Relaxed point defects in K2SnAs2 (Ibam)

Each is one defect in a periodic cell, named by the atoms that it adds and removes. Nearby atoms may have rearranged, and its site needn't be the most stable one. Unless it was free, the lattice is the bulk crystal's, which may come from another functional.

One interstitial H atom (As20HK20Sn10, charge -1), loosely relaxed in r2SCAN+rVV10:
51
Lattice="3.5909 -6.7189 10.3024 3.5909 6.7189 10.3024 -10.7728 -6.7189 3.4341" pbc="T T T"
Sn -0.074 0.072 1.762
K -2.453 -1.996 3.398
K -6.178 -4.785 3.53
Sn -0.032 -0.055 5.189
K -1.109 -4.869 6.825
K -4.742 -1.962 6.838
As -9.407 -8.133 6.875
As -4.934 -5.301 6.866
As -1.359 -1.548 6.903
As 1.332 1.397 6.926
K -8.283 -4.735 7.099
Sn -3.564 -6.761 8.561
Sn -0.05 -0.053 8.618
As -5.924 -1.733 10.035
K 1.231 -4.837 10.111
K -8.369 -8.749 10.292
As -4.946 -8.196 10.287
As -2.145 -5.34 10.255
K -6.065 -4.921 10.337
K -2.553 -2.003 10.288
As 1.305 -1.478 10.344
As -1.455 1.41 10.304
K 2.428 1.936 10.337
As 2.307 5.259 10.306
Sn -3.536 -6.749 11.982
Sn -0.08 -0.01 12.03
K 2.44 -2.063 13.632
K -6.131 -8.402 13.67
As -2.209 -8.182 13.717
As -4.898 -5.233 13.658
K -1.184 -4.763 13.708
As -1.474 -1.434 13.744
As 1.352 1.392 13.727
K 4.74 1.943 13.793
As 2.065 -5.383 13.862
K -4.821 -1.948 13.857
As -5.982 -11.488 14.166
H -6.176 -10.557 15.396
Sn -3.601 -6.72 15.418
Sn -0.016 -0.051 15.442
As -5.046 -8.123 17.081
As -2.238 -5.282 17.138
As 1.368 -1.51 17.14
K 1.115 -4.845 17.161
K -2.464 -1.954 17.186
K 4.801 -1.956 17.229
As 5.838 1.354 17.166
Sn -3.625 -6.778 18.842
K -1.219 -4.799 20.56
K 2.52 -1.976 20.588
Sn -3.314 -6.79 22.284

One interstitial H atom (As20HK20Sn10, atomic moments summing to 0.5 μB), relaxed in r2SCAN+rVV10:
51
Lattice="3.5909 -6.7189 10.3024 3.5909 6.7189 10.3024 -10.7728 -6.7189 3.4341" pbc="T T T"
Sn -0.035 -0.004 1.771
K -6.025 -4.741 3.516
K -2.455 -1.97 3.473
Sn -0.018 -0.02 5.184
As -9.413 -8.174 6.898
As -4.929 -5.28 6.888
K -1.184 -4.813 6.854
K -4.747 -1.943 6.864
As -1.383 -1.488 6.883
As 1.367 1.4 6.913
K -8.277 -4.8 7.019
Sn -3.58 -6.757 8.585
Sn -0.034 -0.039 8.608
As -5.861 -1.563 10.194
K -8.36 -8.722 10.285
As -4.951 -8.19 10.316
As -2.177 -5.321 10.283
K -6.037 -4.852 10.34
K 1.172 -4.828 10.264
K -2.483 -1.995 10.308
As 1.319 -1.483 10.332
As -1.432 1.411 10.302
K 2.421 1.898 10.312
As 2.255 5.215 10.349
Sn -3.554 -6.733 12.012
Sn -0.062 -0.013 12.028
K -6.094 -8.504 13.637
As -2.202 -8.154 13.747
As -4.939 -5.26 13.71
K -1.159 -4.761 13.736
K 2.432 -1.968 13.663
As -1.451 -1.435 13.746
As 1.337 1.416 13.734
K 4.703 1.928 13.72
As 2.176 -5.299 13.792
K -4.8 -1.93 13.779
As -5.814 -11.775 13.974
H -6.057 -10.698 15.099
Sn -3.602 -6.721 15.447
Sn -0.021 -0.039 15.455
As -4.985 -8.176 17.145
K 4.671 -2.001 17.053
As -2.258 -5.257 17.17
K 1.099 -4.83 17.201
K -2.463 -1.939 17.182
As 1.335 -1.509 17.156
As 5.729 1.371 17.155
Sn -3.623 -6.729 18.862
K 2.479 -1.977 20.589
K -1.211 -4.805 20.677
Sn -3.632 -6.831 22.254
